Relaxed structures: P-6m2 TaN(10-10) on R-3 Ba2BiSbO6(11-20)

6 cells of TaN(10-10) on 1 of Ba2BiSbO6(11-20), with [1-210] along [1-10-1]; the film is strained by +2.7% and −1.3% in the plane and −0.4% along its normal. The learned potential PET-MAD placed the film on the substrate, for up to three pairs of terminations. DFT then relaxed up to 6 Å on each side of the interface, with the rest of the substrate held and the rest of the film rigid, and the same atoms of each slab alone.

The interface (12 Ba, 6 Bi, 30 N, 36 O, 6 Sb and 30 Ta atoms), relaxed in r2SCAN+rVV10:
120
Lattice="6.0145 0 0 -0.1034 8.5416 0 0 0 44.8" pbc="T T F"
O 5.295 4.296 6.993
O 1.667 0.005 7.062
Bi 3.452 4.273 7.846
Ba 0.333 2.189 8.058
Ba 0.265 6.415 8.099
O 3.272 2.019 8.208
Sb 3.131 0.03 8.271
O 3.193 6.58 8.313
O 4.989 0.059 8.887
O 1.356 4.189 9.796
O 4.432 4.21 9.76
O 2.1 0.081 9.925
O -0.06 6.307 10.928
Ba 2.999 2.316 11.122
Sb 5.949 4.313 11.127
Ba 2.936 6.304 11.108
Bi 0.088 0.001 11.17
O 5.941 2.329 11.36
O 4.415 4.459 12.404
O 1.647 8.325 12.649
O 1.205 4.488 12.692
O 4.451 8.354 12.937
O 3.004 1.977 13.899
Sb 3.007 0 14.187
Ba 5.979 2.129 14.187
Bi 2.956 4.271 14.187
Ba -0.068 6.413 14.187
O 2.907 6.564 14.475
O 1.46 0.188 15.437
O 4.264 0.217 15.725
O 4.706 4.054 15.682
O 1.496 4.083 15.97
O -0.055 6.248 16.932
Bi 0 0 17.22
Ba 2.991 2.142 17.22
Sb -0.052 4.271 17.22
Ba 2.92 6.4 17.22
O 5.966 2.294 17.508
O 4.415 4.459 18.47
O 1.647 8.325 18.715
O 1.205 4.488 18.758
O 4.451 8.354 19.003
O 2.95 1.914 20.111
Bi 2.977 4.28 20.238
Ba -0.061 6.401 20.224
Ba 0.009 2.056 20.326
Sb 2.942 8.493 20.254
O 3.041 6.518 20.433
O 4.673 3.962 21.624
O 1.515 8.479 21.637
O 4.432 0.217 21.801
O 1.517 4.385 22.218
O 5.488 6.32 22.748
O 0.26 2.076 23.054
Ba 2.966 2.176 23.166
Ba 2.912 6.541 23.172
Sb 5.842 4.366 23.267
Bi 5.892 8.537 23.356
O 4.052 0.16 24.647
O 1.187 5.576 24.808
Ta 4.14 0.119 26.519
Ta 1.106 5.699 26.605
N 5.568 7.196 26.796
N 2.621 1.504 26.891
N 5.655 1.485 26.924
N 2.593 7.19 26.855
N 2.654 4.315 26.971
N 5.607 4.326 26.982
Ta 1.141 0.04 27.588
Ta 1.128 2.919 27.649
Ta 4.135 2.895 27.65
Ta 4.108 5.775 27.605
N 1.144 1.446 29.29
N 4.12 4.352 29.307
N 4.141 1.553 29.392
N 1.119 4.245 29.398
N 4.088 7.071 29.376
N 1.068 7.266 29.355
Ta 5.648 0.05 30.139
Ta 2.683 0.051 30.141
Ta 2.578 5.745 30.148
Ta 5.627 5.748 30.146
Ta 2.631 2.898 30.181
Ta 5.637 2.898 30.181
N 2.648 1.475 31.846
N 5.655 1.475 31.846
N 2.613 4.322 31.846
N 5.621 4.322 31.846
N 2.579 7.169 31.846
N 5.586 7.169 31.846
Ta 1.159 0.052 32.685
Ta 4.166 0.052 32.685
Ta 1.124 2.899 32.685
Ta 4.131 2.899 32.685
Ta 1.09 5.746 32.685
Ta 4.097 5.746 32.685
N 1.14 1.474 34.364
N 4.147 1.474 34.364
N 1.106 4.321 34.364
N 4.113 4.321 34.364
N 1.071 7.168 34.364
N 4.078 7.168 34.364
Ta 2.662 0.05 35.209
Ta 5.669 0.05 35.209
Ta 2.628 2.897 35.209
Ta 5.635 2.897 35.209
Ta 2.593 5.745 35.209
Ta 5.6 5.745 35.209
N 2.646 1.473 36.897
N 5.653 1.473 36.897
N 2.611 4.32 36.897
N 5.618 4.32 36.897
N 2.576 7.167 36.897
N 5.584 7.167 36.897
Ta 1.159 0.051 37.707
Ta 4.166 0.051 37.707
Ta 1.124 2.898 37.707
Ta 4.131 2.898 37.707
Ta 1.09 5.746 37.707
Ta 4.097 5.746 37.707

The slab of R-3 Ba2BiSbO6(11-20) alone (12 Ba, 6 Bi, 36 O and 6 Sb atoms), relaxed in r2SCAN+rVV10:
60
Lattice="6.0145 0 0 -0.1034 8.5416 0 0 0 30.72" pbc="T T F"
O 1.667 0.005 6.72
O 5.295 4.296 6.652
Bi 3.452 4.273 7.504
Ba 0.333 2.189 7.716
Ba 0.265 6.415 7.757
Sb 3.131 0.03 7.929
O 3.272 2.019 7.866
O 3.193 6.58 7.972
O 4.989 0.059 8.545
O 4.432 4.21 9.418
O 1.356 4.189 9.454
O 2.1 0.081 9.583
O -0.06 6.307 10.587
Bi 0.088 0.001 10.828
Ba 2.999 2.316 10.78
Sb 5.949 4.313 10.786
Ba 2.936 6.304 10.766
O 5.941 2.329 11.018
O 4.415 4.459 12.062
O 1.647 8.325 12.308
O 1.205 4.488 12.35
O 4.451 8.354 12.595
O 3.004 1.977 13.557
Sb 3.007 0 13.845
Ba 5.979 2.129 13.845
Bi 2.956 4.271 13.845
Ba -0.068 6.413 13.845
O 2.907 6.564 14.133
O 1.46 0.188 15.095
O 4.706 4.054 15.341
O 4.264 0.217 15.383
O 1.496 4.083 15.628
O -0.055 6.248 16.59
Bi 0 0 16.878
Ba 2.991 2.142 16.878
Sb -0.052 4.271 16.878
Ba 2.92 6.4 16.878
O 5.966 2.294 17.166
O 4.415 4.459 18.128
O 1.205 4.488 18.416
O 1.647 8.325 18.374
O 4.451 8.354 18.661
O 3.021 1.941 19.718
Ba 5.965 1.952 19.941
Bi 2.852 4.277 19.883
Sb 2.915 8.497 19.932
Ba 5.921 6.505 19.956
O 2.905 6.5 20.121
O 0.88 4.189 21.145
O 1.589 0.067 21.256
O 4.526 0.052 21.307
O 3.974 4.223 22.203
O 5.701 6.237 22.725
O 5.712 2.251 22.822
Sb 5.837 4.243 22.786
Ba 2.609 2.09 22.989
Ba 2.568 6.4 22.961
Bi 5.51 0 23.21
O 1.253 4.266 24.022
O 3.563 8.519 24.054

The strained slab of P-6m2 TaN(10-10) alone (30 N and 30 Ta atoms), relaxed in r2SCAN+rVV10:
60
Lattice="6.0145 0 0 -0.1034 8.5416 0 0 0 24" pbc="T T F"
N 2.639 1.527 6.647
N 5.646 1.527 6.649
N 2.604 4.374 6.647
N 5.611 4.374 6.648
N 2.57 7.222 6.648
N 5.577 7.222 6.648
Ta 1.153 0.104 7.239
Ta 4.16 0.105 7.239
Ta 1.119 2.952 7.239
Ta 4.126 2.952 7.239
Ta 1.084 5.799 7.239
Ta 4.091 5.799 7.239
N 1.137 1.527 8.99
N 4.144 1.527 8.989
N 1.102 4.374 8.989
N 4.109 4.374 8.989
N 1.068 7.222 8.989
N 4.075 7.222 8.989
Ta 2.657 0.104 9.82
Ta 5.664 0.104 9.82
Ta 2.623 2.951 9.82
Ta 5.63 2.951 9.82
Ta 2.588 5.798 9.82
Ta 5.595 5.798 9.82
N 2.641 1.527 11.514
N 5.648 1.527 11.514
N 2.606 4.374 11.514
N 5.614 4.374 11.514
N 2.572 7.222 11.514
N 5.579 7.222 11.514
Ta 1.151 0.104 12.353
Ta 4.159 0.104 12.353
Ta 1.117 2.951 12.353
Ta 4.124 2.951 12.353
Ta 1.083 5.798 12.353
Ta 4.09 5.798 12.353
N 1.133 1.526 14.032
N 4.14 1.526 14.032
N 1.099 4.373 14.032
N 4.106 4.373 14.032
N 1.064 7.221 14.032
N 4.071 7.221 14.032
Ta 2.655 0.103 14.877
Ta 5.662 0.103 14.877
Ta 2.621 2.95 14.877
Ta 5.628 2.95 14.877
Ta 2.586 5.797 14.877
Ta 5.593 5.797 14.877
N 2.638 1.525 16.565
N 5.646 1.525 16.565
N 2.604 4.373 16.565
N 5.611 4.373 16.565
N 2.569 7.22 16.565
N 5.577 7.22 16.565
Ta 1.152 0.104 17.375
Ta 4.159 0.104 17.375
Ta 1.117 2.951 17.375
Ta 4.124 2.951 17.375
Ta 1.083 5.798 17.375
Ta 4.09 5.798 17.375

The interface (12 Ba, 6 Bi, 30 N, 36 O, 6 Sb and 30 Ta atoms), relaxed in r2SCAN+rVV10:
120
Lattice="6.0145 0 0 -0.1034 8.5416 0 0 0 44.8" pbc="T T F"
O 0.68 4.296 7.061
O 4.237 8.514 7.1
Bi 2.514 4.289 7.936
Ba 5.656 2.16 8.033
Ba 5.61 6.386 8.11
O 2.742 2.007 8.242
Sb 2.897 0.021 8.329
O 2.642 6.573 8.393
O 1.027 0.048 8.909
O 4.695 4.133 9.639
O 1.593 4.222 9.917
O 3.909 0.083 9.996
O -0.076 6.296 10.92
Ba 2.975 2.303 11.149
Sb 5.953 4.305 11.117
Bi 5.972 0.004 11.163
Ba 2.892 6.33 11.172
O 0.01 2.326 11.38
O 4.415 4.459 12.396
O 1.647 8.325 12.641
O 1.205 4.488 12.683
O 4.451 8.354 12.929
O 3.004 1.977 13.891
Sb 3.007 0 14.179
Ba 5.979 2.129 14.179
Bi 2.956 4.271 14.179
Ba -0.068 6.413 14.179
O 2.907 6.564 14.466
O 1.46 0.188 15.429
O 4.264 0.217 15.716
O 4.706 4.054 15.674
O 1.496 4.083 15.962
O -0.055 6.248 16.924
Bi 0 0 17.212
Ba 2.991 2.142 17.212
Sb -0.052 4.271 17.212
Ba 2.92 6.4 17.212
O 5.966 2.294 17.5
O 4.415 4.459 18.462
O 1.205 4.488 18.749
O 1.647 8.325 18.707
O 4.451 8.354 18.995
O 2.877 1.895 20.119
Bi 2.922 4.273 20.218
Sb 2.883 8.466 20.248
Ba 5.946 2.061 20.259
Ba 5.915 6.38 20.333
O 2.966 6.5 20.437
O 1.313 8.436 21.605
O 4.243 0.102 21.79
O 1.463 4.449 21.85
O 4.538 4.127 22.031
O 0.362 2.175 22.81
O 5.725 6.433 22.994
Ba 2.933 2.055 23.062
Ba 2.946 6.35 23.196
Sb 0.056 4.155 23.301
Bi 5.864 8.534 23.348
O 1.831 8.43 24.58
O 4.565 3.035 24.766
Ta 1.699 8.479 26.45
Ta 4.697 2.9 26.562
N 0.255 1.403 26.725
N 3.225 1.405 26.816
N 3.206 7.091 26.831
N 0.205 4.268 26.929
N 3.158 4.29 26.922
N 0.172 7.117 26.858
Ta 4.79 0.02 27.529
Ta 1.708 2.822 27.549
Ta 1.684 5.706 27.593
Ta 4.692 5.682 27.593
N 4.679 7.157 29.232
N 4.754 1.337 29.296
N 1.73 1.531 29.321
N 1.698 4.251 29.251
N 4.699 4.358 29.343
N 1.681 7.05 29.335
Ta 0.278 0.011 30.081
Ta 3.243 0.01 30.084
Ta 0.191 2.855 30.09
Ta 3.24 2.857 30.092
Ta 0.183 5.704 30.124
Ta 3.189 5.704 30.125
N 0.236 1.433 31.789
N 3.243 1.433 31.789
N 0.201 4.28 31.789
N 3.209 4.28 31.789
N 0.167 7.128 31.789
N 3.174 7.128 31.789
Ta 1.754 0.01 32.628
Ta 4.761 0.01 32.628
Ta 1.719 2.857 32.628
Ta 4.726 2.857 32.628
Ta 1.685 5.704 32.628
Ta 4.692 5.704 32.628
N 1.735 1.432 34.307
N 4.743 1.432 34.307
N 1.701 4.279 34.307
N 4.708 4.279 34.307
N 1.666 7.127 34.307
N 4.674 7.127 34.307
Ta 0.25 0.009 35.152
Ta 3.257 0.009 35.152
Ta 0.216 2.856 35.152
Ta 3.223 2.856 35.152
Ta 0.181 5.703 35.152
Ta 3.188 5.703 35.152
N 0.234 1.431 36.84
N 3.241 1.431 36.84
N 0.199 4.279 36.84
N 3.206 4.279 36.84
N 0.164 7.126 36.84
N 3.172 7.126 36.84
Ta 1.754 0.01 37.65
Ta 4.761 0.01 37.65
Ta 1.72 2.857 37.65
Ta 4.727 2.857 37.65
Ta 1.685 5.704 37.65
Ta 4.692 5.704 37.65
